Relaxed structures from a DFT study of the 180° domain wall on (11-20) in wurtzite Al0.833Sc0.083Y0.083N

They can include metastable forms and reference structures, such as a clean host or a free molecule. Learned potentials proposed many of the starting structures, and made any amorphous part.

The alloy with the wall at one place (Al100N120Sc10Y10), relaxed in r2SCAN+rVV10:
240
Lattice="10.0684 0 0.0028 0 11.0947 0.0034 0.0064 2.7801 24.0666" pbc="T T T"
N 5.419 10.181 0.678
Y 7.679 10.407 0.719
N 7.854 3.048 0.826
Al 9.81 3.07 0.85
N 0.274 4.864 0.836
Al 7.377 4.921 0.799
N 8.03 8.298 0.804
Al 9.921 8.47 0.803
N 2.743 8.638 0.828
N 0.157 10.428 0.826
Al 2.144 10.425 0.839
N 2.672 3.077 0.875
Sc 4.809 3.184 0.949
Al 2.184 4.883 0.876
N 5.481 5.08 0.926
Al 4.698 8.515 0.862
N 7.983 5.88 2.27
N 0.432 7.569 2.314
Al 7.271 7.617 2.333
N 2.616 0.294 2.393
Al 2.153 2.125 2.416
N 0.267 2.162 2.431
N 2.804 5.819 2.418
Al 9.842 5.806 2.384
Al 4.712 5.86 2.431
Al 2.287 7.667 2.376
N 5.337 7.66 2.425
Al 9.825 0.345 2.526
Al 7.378 2.141 2.508
Y 4.855 11.262 2.485
N 5.51 2.23 2.603
N 7.889 0.329 2.66
N 7.792 8.542 3.94
N 2.877 8.688 3.898
N 2.781 2.983 4.011
Al 2.253 4.84 4.008
N 5.109 4.862 3.973
Al 4.825 8.519 4.028
Sc 9.856 8.587 3.986
Al 2.237 10.498 4.041
N 8.007 2.895 4.096
Al 4.706 3.049 4.066
Al 9.861 3.03 4.081
N 0.279 4.909 4.054
Y 7.323 4.942 4.106
N 0.356 10.586 4.087
Al 7.338 10.414 4.178
N 5.451 10.267 4.385
N 5.378 7.438 5.466
Al 2.276 2.119 5.65
Al 7.307 2.092 5.628
N 5.365 2.155 5.609
N 2.824 5.62 5.625
Al 4.713 5.687 5.588
Sc 2.337 7.633 5.637
Al 7.313 7.694 5.575
N 2.873 11.381 5.643
N 0.385 2.147 5.671
Al 9.862 5.812 5.742
N 0.307 7.623 5.72
Al 4.8 11.446 5.711
N 7.944 11.431 5.654
Al 9.824 11.45 5.66
N 8.002 5.978 5.96
N 7.861 8.839 6.966
N 5.447 4.789 7.079
Al 4.802 3.015 7.213
N 7.912 2.989 7.203
Al 9.825 3.014 7.249
Al 2.247 4.821 7.218
Y 4.892 8.729 7.227
Al 9.832 8.685 7.171
N 0.32 10.515 7.233
Al 7.354 10.636 7.226
N 2.877 3.01 7.256
N 0.353 4.819 7.26
Al 7.343 4.795 7.274
N 2.673 8.714 7.349
Al 2.222 10.525 7.258
N 5.484 10.82 7.314
N 2.772 5.898 8.695
N 0.353 2.128 8.841
Al 2.269 2.091 8.831
Al 7.315 2.149 8.823
N 5.398 2.217 8.84
N 0.167 7.644 8.811
Y 7.577 7.634 8.786
Al 2.163 7.695 8.832
N 2.876 11.392 8.825
Al 9.821 11.411 8.827
N 7.924 11.454 8.829
N 7.903 5.454 8.923
Al 9.822 5.669 8.85
Sc 4.865 5.751 8.85
Al 4.79 11.499 8.879
N 5.381 7.676 9.065
N 2.9 2.867 10.435
N 7.903 2.943 10.446
N 0.301 4.808 10.437
N 2.777 8.617 10.428
Al 9.907 8.706 10.416
N 8.075 8.922 10.432
N 0.408 10.509 10.366
Al 2.287 10.479 10.407
N 5.351 10.454 10.4
Al 7.281 10.57 10.386
Al 4.787 2.977 10.454
Al 9.802 2.991 10.454
Al 7.294 4.718 10.531
Sc 2.346 4.857 10.451
Al 4.728 8.636 10.513
N 5.331 4.793 10.665
N 5.387 1.986 11.893
N 0.269 7.626 11.941
N 7.861 11.425 11.947
Al 9.779 11.367 11.908
Al 2.282 2.035 12.005
N 0.356 2.078 12.038
Al 7.29 2.083 11.996
N 7.976 5.615 11.988
Al 9.873 5.768 11.971
Al 2.246 7.702 12.001
N 2.85 11.343 12
Al 4.78 11.349 11.961
N 2.804 5.946 12.118
Al 4.739 5.952 12.086
Y 7.549 7.731 12.136
N 5.251 7.758 12.094
N 9.791 10.275 13.434
Al 0.471 3.145 13.647
Sc 5.298 3.129 13.606
N 7.403 3.119 13.592
Al 0.391 8.568 13.602
N 4.879 10.459 13.638
Al 7.898 10.512 13.608
N 2.452 3.087 13.65
Al 8.044 4.839 13.669
N 9.999 4.917 13.655
Al 2.895 4.975 13.735
N 4.79 5.087 13.722
N 2.314 8.641 13.654
Al 2.983 10.417 13.655
Al 5.396 8.673 13.75
N 7.259 8.811 14.039
N 7.368 11.627 15.002
N 9.816 7.593 15.077
Al 5.442 11.444 15.147
Al 7.939 2.296 15.178
N 9.829 2.448 15.23
Al 0.41 5.822 15.235
N 7.379 5.787 15.203
Al 5.455 5.864 15.239
Al 2.932 7.693 15.197
N 4.823 7.669 15.22
Y 0.375 11.446 15.17
N 2.587 11.407 15.217
N 4.854 2.113 15.342
Al 2.987 2.157 15.267
N 2.311 5.87 15.302
Al 7.937 7.606 15.299
N 2.413 8.727 16.696
N 2.315 3.061 16.805
Al 5.463 3.079 16.821
N 7.374 3.087 16.841
Al 0.396 3.156 16.847
Al 2.939 4.873 16.828
N 4.867 4.879 16.762
Al 7.959 4.918 16.843
Al 5.436 8.477 16.787
Sc 0.348 8.58 16.827
N 5.074 10.442 16.811
Al 3.056 10.497 16.817
N 9.864 4.969 16.859
N 7.375 8.267 16.948
Y 7.68 10.45 16.858
N 9.868 10.498 17.037
N 4.806 7.5 18.22
Al 5.461 5.765 18.327
Al 2.917 2.175 18.407
N 4.829 2.208 18.363
N 9.889 2.189 18.431
N 2.276 5.626 18.422
Sc 2.775 7.631 18.428
N 2.359 11.435 18.377
Al 5.401 11.516 18.442
Al 7.965 2.21 18.454
Al 0.408 5.737 18.484
N 7.398 5.782 18.471
Al 8.085 7.567 18.523
Al 0.456 11.455 18.471
N 10.024 7.57 18.605
N 7.288 11.557 18.728
N 4.808 4.899 19.849
N 4.67 10.589 19.83
Al 5.437 3.131 19.907
Al 0.418 3.078 20.017
N 2.292 3.051 19.998
N 7.374 3.116 19.997
Al 2.916 4.85 20.006
Y 5.453 8.606 19.974
N 7.7 8.668 20.038
Al 2.833 10.53 20.02
Al 7.99 4.909 20.052
N 9.898 4.882 20.082
Al 0.424 8.637 20.129
Al 8.131 10.54 20.095
N 10.034 10.522 20.065
N 2.349 8.691 20.195
N 4.689 13.461 21.412
Al 8.058 13.297 21.537
Al 0.447 5.837 21.633
N 2.368 5.829 21.619
Sc 5.386 5.837 21.629
N 7.497 5.929 21.592
Al 8.095 7.708 21.636
Al 2.845 13.297 21.598
N 9.968 13.263 21.624
Al 2.886 7.71 21.749
N 9.982 7.669 21.698
Al 0.472 11.42 21.66
N 2.398 11.433 21.677
Y 5.408 11.443 21.682
N 7.657 11.422 21.712
N 4.751 7.744 21.858
N 7.431 3.263 22.927
Sc 5.342 3.118 23.145
Al 8.03 4.989 23.142
Al 0.404 3.121 23.188
N 2.322 3.084 23.246
N 9.959 4.935 23.233
Al 0.445 8.593 23.243
N 7.43 8.601 23.15
Al 8.127 10.344 23.188
N 10.053 10.41 23.181
Al 2.826 4.933 23.268
N 4.711 4.973 23.294
N 2.319 8.598 23.302
Al 5.471 8.639 23.315
Al 2.852 10.404 23.261
N 4.732 10.296 23.402

The alloy with the wall at one place (Al100N120Sc10Y10), relaxed in r2SCAN+rVV10:
240
Lattice="10.0684 0 -0.0046 0 11.0947 0.0117 -0.0112 2.7983 24.0812" pbc="T T T"
N 0.432 10.263 0.576
N 2.798 3.104 0.746
Al 2.3 10.384 0.734
Sc 4.905 3.091 0.78
N 7.783 3.066 0.829
Al 9.77 3.147 0.807
N 0.27 4.913 0.798
N 2.924 8.621 0.827
Al 9.841 8.576 0.781
N 5.304 10.451 0.82
Al 2.215 4.906 0.874
Al 7.296 4.878 0.864
N 5.394 5.061 0.9
Al 4.805 8.637 0.86
Al 7.247 10.51 0.868
N 7.942 8.792 1.145
N 0.408 7.57 2.223
N 2.682 0.348 2.332
Al 4.634 0.298 2.349
Y 9.981 0.345 2.33
N 7.789 0.445 2.284
Al 2.268 7.635 2.302
Al 7.251 2.185 2.426
Al 2.27 2.254 2.361
N 0.403 2.474 2.404
N 2.855 5.814 2.435
N 7.901 5.828 2.393
Al 9.81 5.816 2.37
Al 4.768 5.868 2.42
N 5.369 7.693 2.384
N 5.341 2.051 2.507
Al 7.294 7.648 2.488
N 5.392 4.867 3.913
N 2.736 8.608 3.881
Al 4.656 8.566 3.897
N 4.959 10.445 3.942
N 2.863 3.062 3.989
Al 4.77 3.071 3.973
N 7.901 3.094 3.989
Al 9.826 3.165 4.016
Al 2.254 4.881 4.006
Al 7.305 4.906 3.982
N 0.335 4.988 4.031
Sc 9.959 8.517 4.022
Al 2.345 10.488 4.038
N 7.91 8.383 4.069
Y 7.209 10.458 4.097
N 0.43 10.485 4.244
N 5.356 7.53 5.333
N 5.372 2.183 5.521
Al 4.802 5.736 5.475
Al 4.686 11.494 5.513
N 0.383 2.232 5.596
Al 2.27 2.19 5.601
Al 7.32 2.227 5.603
N 2.905 5.639 5.612
N 7.898 5.772 5.591
Al 7.317 7.559 5.586
Al 9.797 5.79 5.652
Sc 2.306 7.622 5.676
N 2.799 11.434 5.679
Al 9.895 11.488 5.696
N 0.265 7.574 5.817
N 8.051 11.603 5.777
N 5.606 10.658 6.867
N 5.439 4.91 7.018
Al 4.805 3.138 7.069
N 7.943 3.138 7.122
N 2.873 3.055 7.222
Al 9.822 3.095 7.171
N 0.34 4.898 7.233
Al 2.251 4.868 7.22
Al 7.326 4.914 7.166
Y 4.961 8.634 7.173
N 7.779 8.623 7.205
Al 7.44 10.576 7.204
Al 9.758 8.613 7.266
N 0.229 10.472 7.278
Al 2.133 10.505 7.259
N 2.737 8.726 7.364
N 5.536 2.407 8.602
Al 7.397 2.261 8.692
N 7.887 5.887 8.745
N 0.285 2.152 8.754
Al 2.169 2.157 8.782
Sc 4.854 5.819 8.81
N 2.742 5.859 8.809
Al 9.813 5.861 8.787
N 0.277 7.696 8.845
N 2.646 11.432 8.83
Y 4.873 11.458 8.764
Al 2.174 7.707 8.858
Al 7.362 7.699 8.875
N 7.818 11.429 8.887
Al 9.773 11.415 8.85
N 5.498 7.705 9.076
N 8.021 3.24 10.139
Sc 4.77 3.114 10.32
Al 9.929 3.141 10.32
N 2.652 3.1 10.384
Al 2.182 4.945 10.394
N 0.284 4.973 10.388
Al 7.437 4.977 10.359
N 2.742 8.618 10.411
N 7.978 8.595 10.381
Al 9.864 8.648 10.403
Al 7.292 10.324 10.414
Al 2.194 10.428 10.362
N 0.276 10.467 10.382
N 5.534 4.929 10.479
Al 4.693 8.605 10.481
N 5.392 10.27 10.497
N 4.803 1.869 11.917
Al 2.802 2.056 12.011
Y 7.854 2.145 12.007
N 0.061 2.168 12.033
Al 8.059 7.692 12.04
N 2.337 11.329 12.034
Al 0.426 11.38 12.035
N 7.631 5.848 12.091
Al 0.362 5.875 12.079
N 2.317 5.864 12.073
Al 2.828 7.697 12.104
N 9.982 7.699 12.077
N 4.698 7.836 12.149
Al 5.418 11.223 12.075
N 7.32 11.187 12.051
Sc 5.494 5.989 12.178
N 7.256 8.654 13.429
N 9.83 10.357 13.475
Al 0.467 8.601 13.647
Al 5.373 8.671 13.64
Al 7.945 10.388 13.552
Al 2.922 10.472 13.615
Al 0.488 3.111 13.66
N 2.466 3.061 13.675
Al 8.048 4.9 13.723
N 9.971 4.937 13.68
Al 2.852 4.976 13.67
N 2.359 8.633 13.701
N 4.829 10.481 13.687
Y 5.207 2.999 13.775
N 4.694 5.084 13.792
N 7.41 3.161 13.856
N 2.263 11.455 15.087
N 7.487 11.349 15.215
Sc 0.217 11.406 15.204
Al 7.959 2.215 15.346
N 9.865 2.335 15.27
N 7.294 5.644 15.288
N 2.334 5.827 15.284
Al 5.399 5.825 15.322
Al 0.447 5.857 15.292
Al 2.947 7.639 15.254
N 4.956 7.68 15.259
Y 7.824 7.738 15.319
N 10.028 7.698 15.251
Al 5.457 11.286 15.28
Al 2.861 2.111 15.365
N 4.768 1.928 15.662
N 4.773 10.26 16.651
N 2.292 8.395 16.849
Sc 2.743 10.4 16.799
N 2.274 3.116 16.869
N 7.35 3.107 16.913
Al 0.387 3.152 16.876
Al 2.901 4.922 16.873
N 4.811 4.928 16.865
Al 7.945 4.891 16.878
N 9.866 4.973 16.879
Al 0.423 8.522 16.912
Al 5.389 8.561 16.904
Al 8.006 10.514 16.904
Al 5.424 3.146 16.971
N 9.981 10.383 17.015
N 7.288 8.784 17.211
N 4.764 7.555 18.341
N 7.46 11.61 18.256
Al 5.417 5.804 18.448
N 7.345 5.815 18.438
Al 2.892 7.589 18.418
Y 5.244 11.523 18.384
N 9.919 2.202 18.459
Al 2.861 2.318 18.507
Al 7.994 2.258 18.464
Al 0.386 5.827 18.495
N 2.296 5.782 18.49
N 9.873 7.657 18.5
Al 0.5 11.467 18.52
N 4.72 2.534 18.566
Al 7.942 7.619 18.563
N 2.438 11.548 18.552
N 2.388 8.639 19.936
N 7.353 3.15 20.042
Al 0.478 8.6 20.043
Y 7.969 10.429 20.003
Al 0.384 3.113 20.062
N 2.273 3.116 20.097
Al 5.427 3.205 20.121
Al 2.907 4.906 20.08
Al 7.937 4.938 20.053
N 9.841 4.93 20.064
N 4.837 5.017 20.09
Sc 5.283 8.485 20.127
N 0.128 10.487 20.104
Al 2.829 10.509 20.126
N 7.357 8.31 20.176
N 4.742 10.46 20.248
N 7.172 11.69 21.556
Al 2.906 13.299 21.648
N 4.787 13.312 21.639
N 9.859 13.264 21.607
Al 7.933 13.362 21.632
N 2.231 5.668 21.666
N 7.388 5.747 21.688
Al 0.362 5.778 21.687
Al 5.464 5.8 21.694
Al 8.006 7.539 21.723
N 9.995 7.673 21.68
Al 0.467 11.447 21.725
N 2.374 11.457 21.74
Al 5.324 11.511 21.656
Sc 2.742 7.652 21.761
N 4.79 7.541 21.893
N 4.824 4.806 23.128
Al 0.428 3.083 23.153
N 2.353 3.101 23.203
Al 5.409 3.066 23.2
N 7.338 3.087 23.238
Al 2.912 4.868 23.211
N 7.34 8.387 23.219
N 9.87 10.494 23.193
Al 7.926 4.865 23.272
N 9.847 4.884 23.284
Al 5.413 8.595 23.275
Al 0.365 8.726 23.265
Al 2.967 10.513 23.274
N 4.982 10.492 23.27
Y 7.607 10.541 23.329
N 2.292 8.796 23.403

The alloy with the wall at one place (Al100N120Sc10Y10), relaxed in r2SCAN+rVV10:
240
Lattice="10.0684 0 0 0 11.0947 0 -0.0221 2.8238 24.0782" pbc="T T T"
N 0.428 10.267 0.578
N 2.796 3.105 0.743
Al 2.296 10.385 0.734
Sc 4.904 3.094 0.773
N 7.783 3.067 0.83
Al 9.77 3.148 0.813
N 0.268 4.915 0.797
N 2.923 8.622 0.828
Al 9.839 8.578 0.786
N 5.304 10.451 0.816
Al 2.213 4.907 0.871
Al 7.297 4.88 0.863
N 5.395 5.063 0.895
Al 4.804 8.638 0.859
Al 7.247 10.512 0.87
N 7.941 8.793 1.143
N 0.405 7.574 2.225
N 2.678 0.349 2.33
Al 4.629 0.3 2.341
Y 9.98 0.342 2.342
N 7.786 0.444 2.29
Al 2.266 7.636 2.303
Al 7.251 2.186 2.427
Al 2.267 2.254 2.357
N 0.399 2.474 2.407
N 2.853 5.815 2.43
N 7.9 5.831 2.393
Al 9.809 5.819 2.374
Al 4.766 5.87 2.412
N 5.368 7.694 2.383
N 5.341 2.051 2.495
Al 7.293 7.652 2.488
N 5.39 4.868 3.902
N 2.733 8.602 3.886
Al 4.651 8.565 3.896
N 4.94 10.446 3.934
N 2.861 3.062 3.983
Al 4.77 3.071 3.959
N 7.9 3.098 3.995
Al 9.824 3.168 4.025
Al 2.252 4.883 4.001
Al 7.302 4.909 3.982
N 0.333 4.992 4.03
Sc 9.957 8.521 4.031
Al 2.355 10.487 4.043
N 7.905 8.392 4.071
Y 7.191 10.465 4.106
N 0.44 10.484 4.251
N 5.354 7.532 5.334
N 5.377 2.179 5.498
Al 4.801 5.737 5.462
Al 4.681 11.497 5.508
N 0.379 2.238 5.606
Al 2.262 2.189 5.592
Al 7.325 2.23 5.609
N 2.903 5.642 5.605
N 7.893 5.776 5.594
Al 7.315 7.564 5.587
Al 9.79 5.794 5.652
Sc 2.298 7.622 5.681
N 2.798 11.434 5.69
Al 9.912 11.492 5.702
N 0.26 7.578 5.825
N 8.069 11.61 5.771
N 5.632 10.638 6.824
Al 4.771 3.139 7.028
N 5.441 4.893 6.989
N 7.951 3.141 7.149
N 2.855 3.064 7.199
Al 9.834 3.094 7.204
N 0.336 4.895 7.222
Al 2.233 4.87 7.21
Al 7.323 4.915 7.173
Y 4.932 8.639 7.166
N 7.801 8.632 7.205
Al 7.459 10.57 7.183
Al 9.762 8.626 7.283
N 0.246 10.491 7.299
Al 2.156 10.512 7.302
N 2.714 8.721 7.383
N 5.452 2.385 8.529
Al 7.335 2.28 8.676
N 7.905 5.864 8.748
Al 2.26 2.124 8.759
N 0.312 2.169 8.794
Sc 4.816 5.828 8.753
N 2.674 5.88 8.777
Al 9.863 5.866 8.768
Al 7.39 7.669 8.84
Y 5.016 11.42 8.769
Al 9.794 11.463 8.837
N 0.208 7.708 8.86
Al 2.145 7.7 8.853
N 2.723 11.408 8.861
N 7.78 11.466 8.858
N 5.5 7.677 9.008
N 7.39 3.26 10.259
Al 0.517 3.128 10.449
N 2.436 3.098 10.418
Sc 5.263 3.119 10.382
Al 8.046 4.962 10.43
N 9.984 4.923 10.457
Al 2.804 4.972 10.487
N 2.255 8.609 10.512
N 7.495 8.591 10.48
Al 0.346 8.653 10.513
Al 2.91 10.37 10.479
Al 7.964 10.39 10.475
N 9.873 10.486 10.458
N 4.675 4.994 10.56
Al 5.53 8.598 10.602
N 4.792 10.257 10.613
N 4.752 1.869 11.916
Al 2.836 2.056 12.003
Y 8.012 2.111 11.981
Al 8.04 7.692 12.038
N 7.251 11.171 11.999
Al 0.491 11.334 12.004
N 2.351 11.304 12.027
N 0.176 2.15 12.061
N 7.577 5.831 12.069
Al 0.394 5.864 12.064
N 2.296 5.881 12.081
Sc 5.459 5.934 12.128
Al 2.889 7.723 12.059
N 9.925 7.688 12.082
N 4.763 7.83 12.113
Al 5.377 11.222 12.06
N 7.261 8.654 13.457
Al 7.922 10.391 13.54
N 9.825 10.358 13.463
Al 0.468 8.592 13.645
Al 2.936 10.465 13.631
Al 0.532 3.117 13.691
N 2.494 3.071 13.689
Al 8.044 4.884 13.705
N 9.974 4.934 13.677
Al 2.866 4.981 13.68
N 2.378 8.62 13.688
Al 5.375 8.66 13.659
N 4.842 10.478 13.706
Y 5.225 2.989 13.757
N 7.44 3.123 13.802
N 4.71 5.087 13.794
N 2.268 11.457 15.088
Sc 0.221 11.403 15.192
N 7.495 11.353 15.207
Al 7.969 2.212 15.33
N 9.875 2.334 15.277
N 7.302 5.624 15.274
N 2.338 5.825 15.289
Al 5.409 5.822 15.319
Al 0.451 5.853 15.288
Al 2.949 7.636 15.254
N 4.956 7.675 15.268
Y 7.834 7.723 15.326
N 10.039 7.698 15.254
Al 5.465 11.286 15.286
Al 2.878 2.113 15.366
N 4.783 1.932 15.654
N 4.779 10.264 16.66
N 2.298 8.397 16.849
Sc 2.748 10.402 16.802
N 2.283 3.115 16.87
N 7.357 3.103 16.9
Al 0.395 3.151 16.878
Al 2.909 4.921 16.874
N 4.818 4.928 16.864
Al 7.953 4.886 16.872
N 9.872 4.971 16.881
Al 0.43 8.523 16.91
Al 5.393 8.563 16.906
Al 8.013 10.513 16.897
Al 5.431 3.146 16.965
N 9.987 10.384 17.014
N 7.293 8.784 17.208
N 4.769 7.555 18.343
N 7.467 11.609 18.25
Al 5.422 5.804 18.446
N 7.351 5.814 18.431
Al 2.897 7.589 18.417
Y 5.251 11.523 18.391
N 9.923 2.202 18.463
Al 2.866 2.318 18.507
Al 7.998 2.257 18.456
Al 0.391 5.827 18.493
N 2.301 5.782 18.489
N 9.877 7.657 18.502
Al 0.503 11.467 18.517
N 4.725 2.534 18.562
Al 7.947 7.619 18.561
N 2.441 11.549 18.553
N 2.39 8.639 19.935
N 7.356 3.149 20.036
Al 7.94 4.938 20.049
Al 0.48 8.6 20.041
Y 7.973 10.429 20
Al 0.387 3.113 20.061
N 2.276 3.117 20.097
Al 5.43 3.206 20.118
Al 2.91 4.906 20.078
N 9.844 4.931 20.066
N 4.84 5.018 20.088
Sc 5.286 8.485 20.127
N 0.13 10.487 20.102
Al 2.831 10.509 20.126
N 7.36 8.309 20.174
N 4.742 10.458 20.251
N 7.173 11.691 21.553
Al 2.907 13.3 21.647
N 4.789 13.312 21.637
N 9.86 13.265 21.61
Al 7.935 13.363 21.629
N 2.233 5.668 21.664
N 7.39 5.747 21.686
Al 0.364 5.779 21.686
Al 5.466 5.8 21.691
Al 8.008 7.54 21.722
N 9.996 7.674 21.683
Al 0.469 11.448 21.724
N 2.375 11.458 21.74
Al 5.325 11.512 21.656
Sc 2.744 7.652 21.76
N 4.792 7.541 21.892
N 4.823 4.806 23.124
Al 0.427 3.084 23.154
N 2.352 3.101 23.202
Al 5.41 3.066 23.198
N 7.34 3.088 23.237
Al 2.911 4.867 23.208
N 7.342 8.389 23.217
N 9.872 10.496 23.197
Al 7.927 4.867 23.271
N 9.848 4.886 23.288
Al 5.415 8.597 23.272
Al 0.365 8.727 23.264
Al 2.967 10.514 23.274
N 4.982 10.493 23.27
Y 7.608 10.543 23.327
N 2.292 8.797 23.401

The alloy with the wall at one place (Al100N120Sc10Y10), relaxed in r2SCAN+rVV10:
240
Lattice="10.0684 0 0 0 11.0947 0 -0.0221 2.8238 24.0782" pbc="T T T"
N 0.438 10.265 0.581
Al 2.305 10.386 0.739
N 2.803 3.106 0.751
Sc 4.91 3.093 0.784
N 7.788 3.068 0.833
Al 9.776 3.148 0.816
N 0.275 4.915 0.802
N 2.93 8.623 0.832
Al 9.846 8.578 0.791
N 5.31 10.452 0.824
Al 2.22 4.908 0.878
Al 7.301 4.88 0.866
N 5.399 5.063 0.901
Al 4.811 8.638 0.862
Al 7.253 10.512 0.871
N 7.947 8.794 1.147
N 0.414 7.571 2.229
N 2.688 0.348 2.337
Y 9.988 0.345 2.34
N 7.795 0.446 2.287
Al 2.274 7.636 2.307
Al 4.64 0.299 2.353
Al 7.257 2.186 2.428
Al 2.276 2.255 2.365
N 0.409 2.475 2.407
N 2.86 5.815 2.439
N 7.907 5.829 2.395
Al 9.816 5.817 2.379
Al 4.774 5.869 2.42
N 5.376 7.694 2.385
N 5.348 2.05 2.509
Al 7.301 7.649 2.49
N 5.398 4.866 3.912
N 2.744 8.605 3.888
Al 4.662 8.565 3.897
N 4.964 10.444 3.946
N 2.87 3.062 3.993
Al 4.776 3.071 3.974
N 7.907 3.095 3.989
Al 9.832 3.165 4.023
Al 2.26 4.881 4.01
Al 7.311 4.906 3.982
N 0.342 4.988 4.035
Sc 9.967 8.516 4.033
Al 2.355 10.487 4.043
N 7.919 8.384 4.071
Y 7.215 10.458 4.098
N 0.441 10.482 4.248
N 5.368 7.528 5.33
N 5.379 2.183 5.521
Al 4.808 5.736 5.472
Al 4.694 11.498 5.516
N 0.392 2.232 5.597
Al 2.278 2.19 5.604
Al 7.327 2.225 5.601
N 2.911 5.638 5.618
N 7.906 5.772 5.59
Al 7.329 7.559 5.588
Al 9.804 5.787 5.661
Sc 2.309 7.619 5.682
N 2.808 11.434 5.683
Al 9.909 11.486 5.702
N 0.271 7.57 5.826
N 8.065 11.604 5.774
N 5.623 10.663 6.867
N 5.446 4.907 7.009
Al 4.81 3.136 7.07
N 7.948 3.138 7.117
N 2.877 3.056 7.228
Al 9.826 3.088 7.177
N 0.343 4.893 7.244
Al 2.254 4.868 7.23
Al 7.333 4.914 7.162
Y 4.956 8.644 7.155
N 7.799 8.629 7.203
Al 7.457 10.575 7.2
Al 9.779 8.612 7.283
N 0.247 10.471 7.281
Al 2.153 10.508 7.271
N 2.735 8.722 7.373
N 5.534 2.411 8.602
Al 7.402 2.275 8.69
N 7.887 5.894 8.736
N 0.292 2.134 8.75
Al 2.175 2.143 8.776
Sc 4.865 5.816 8.791
N 2.742 5.854 8.82
Al 9.814 5.864 8.795
N 2.689 11.426 8.838
Y 4.935 11.449 8.78
N 0.283 7.7 8.869
Al 2.194 7.713 8.875
Al 7.366 7.706 8.856
N 7.823 11.425 8.884
Al 9.787 11.398 8.853
N 5.497 7.723 9.047
N 8.066 3.267 10.116
Sc 4.716 3.088 10.33
Al 9.925 3.141 10.314
N 2.585 3.087 10.407
N 0.275 4.992 10.424
Al 2.155 4.962 10.428
Al 7.413 4.99 10.357
N 2.831 8.616 10.447
N 7.945 8.569 10.415
N 0.337 10.425 10.382
Al 2.222 10.446 10.399
N 5.553 4.894 10.455
Al 4.753 8.608 10.507
Al 9.822 8.6 10.464
Al 7.324 10.353 10.46
N 5.449 10.309 10.591
N 5.338 1.916 11.812
Y 7.597 2.15 11.924
N 8.018 11.161 11.938
N 0.211 2.126 12.021
Al 2.18 2.089 11.99
N 2.711 5.834 12.008
N 7.846 5.886 12.041
Al 9.805 5.902 12.021
N 0.344 7.681 12.021
Al 2.264 7.667 12.001
Al 7.254 7.725 11.961
Al 4.752 11.297 11.982
Al 9.889 11.286 11.956
N 2.777 11.373 11.966
Sc 4.845 5.894 12.064
N 5.326 7.817 12.059
N 7.301 8.741 13.523
N 9.942 10.32 13.571
Al 8.016 10.403 13.598
Y 5.148 2.948 13.746
Al 0.398 3.14 13.708
N 2.396 3.056 13.686
Al 2.813 4.944 13.707
Al 7.965 4.89 13.739
N 9.923 4.951 13.687
Al 0.498 8.583 13.693
N 2.431 8.603 13.682
Al 5.404 8.716 13.677
Al 2.894 10.455 13.651
N 4.823 10.51 13.691
N 7.389 3.146 13.848
N 4.682 5.029 13.859
N 2.273 11.457 15.107
Al 2.97 7.628 15.247
Sc 0.239 11.425 15.233
N 7.493 11.374 15.215
Al 7.938 2.224 15.346
N 9.84 2.35 15.299
N 7.282 5.643 15.303
N 2.317 5.823 15.291
Al 5.403 5.822 15.33
Al 0.433 5.851 15.294
N 4.957 7.679 15.258
Y 7.847 7.728 15.329
N 10.047 7.687 15.269
Al 5.463 11.296 15.276
Al 2.845 2.115 15.382
N 4.756 1.931 15.671
N 4.789 10.263 16.651
N 2.305 8.395 16.844
Sc 2.761 10.398 16.813
N 2.267 3.121 16.88
N 7.339 3.112 16.922
Al 0.378 3.161 16.893
Al 2.9 4.927 16.883
N 4.805 4.94 16.883
Al 7.939 4.891 16.889
N 9.859 4.977 16.893
Al 0.436 8.524 16.92
Al 5.399 8.562 16.904
Al 8.01 10.518 16.904
Al 5.415 3.157 16.97
N 9.985 10.382 17.032
N 7.297 8.787 17.211
N 4.77 7.564 18.346
N 7.463 11.613 18.256
N 7.347 5.821 18.447
Al 2.898 7.593 18.42
Y 5.25 11.532 18.384
N 9.917 2.203 18.474
Al 2.862 2.322 18.515
Al 7.99 2.262 18.467
Al 0.387 5.832 18.502
N 2.296 5.788 18.497
Al 5.418 5.81 18.457
N 9.878 7.661 18.51
Al 0.503 11.468 18.528
N 4.718 2.541 18.57
Al 7.947 7.625 18.567
N 2.441 11.552 18.558
N 2.392 8.644 19.938
N 7.354 3.154 20.048
Al 0.481 8.605 20.048
Y 7.973 10.434 20.004
Al 0.385 3.116 20.07
N 2.274 3.121 20.105
Al 5.428 3.211 20.125
Al 2.909 4.91 20.086
Al 7.939 4.942 20.058
N 9.843 4.933 20.075
N 4.838 5.022 20.098
Sc 5.288 8.492 20.13
N 0.131 10.49 20.112
Al 2.835 10.514 20.131
N 7.362 8.315 20.18
N 4.747 10.467 20.249
N 7.176 11.694 21.559
N 4.79 13.315 21.644
N 9.862 13.267 21.619
Al 7.936 13.365 21.636
N 2.235 5.672 21.672
Al 0.366 5.782 21.693
Al 5.468 5.805 21.699
N 7.391 5.751 21.693
Al 8.01 7.543 21.727
N 9.999 7.676 21.689
Al 0.471 11.45 21.731
N 2.378 11.46 21.746
Al 5.329 11.516 21.659
Al 2.91 13.303 21.653
Sc 2.747 7.656 21.763
N 4.794 7.546 21.896
N 4.828 4.809 23.133
Al 0.432 3.085 23.159
N 2.357 3.104 23.208
Al 5.413 3.069 23.204
N 7.342 3.091 23.242
Al 2.916 4.871 23.216
N 7.345 8.391 23.222
N 9.876 10.496 23.203
Al 7.93 4.869 23.276
N 9.851 4.887 23.294
Al 5.418 8.598 23.278
Al 0.371 8.728 23.27
Al 2.972 10.515 23.278
N 4.986 10.495 23.273
Y 7.613 10.544 23.331
N 2.298 8.798 23.407
